Relaxed surfaces of PtTe (R-3m)

Miller indices refer to the conventional cell with roughly a = 4.0 Å, c = 20.0 Å. A slab's termination, or an adsorbate's site, needn't be the most stable one. Unless it was free, the lattice is the bulk crystal's, which may come from another functional.

A (0001) slab with O2H added as an adsorbate (HO2Pt12Te12), relaxed in RPBE with the first 12 atoms held:
27
Lattice="0 6.8663 0 -5.9464 3.4331 0 0 0 25.0266" pbc="T T F"
Te 0 0 5.612
Te -1.982 3.433 5.612
Te -3.964 6.866 5.612
Pt -3.964 2.289 6.891
Pt 0 2.289 6.891
Pt -1.982 5.722 6.891
Pt -1.982 1.144 8.429
Pt -3.964 4.578 8.429
Pt 0 4.578 8.429
Te 0 0 9.728
Te -1.982 3.433 9.728
Te -3.964 6.866 9.728
Te -5.933 5.701 13.033
Te -1.962 5.698 13.124
Te -3.946 9.133 13.123
Pt -1.943 1.132 14.381
Pt -3.971 4.57 14.375
Pt -5.925 7.961 14.383
Pt -2.053 3.46 15.944
Pt -3.859 6.89 15.956
Pt -5.924 10.181 15.95
Te -5.942 5.707 16.904
Te -1.958 5.699 17.312
Te -3.947 9.133 17.315
O -0.265 2.401 19.02
O -5.139 5.145 19.731
H -4.59 5.903 20.019
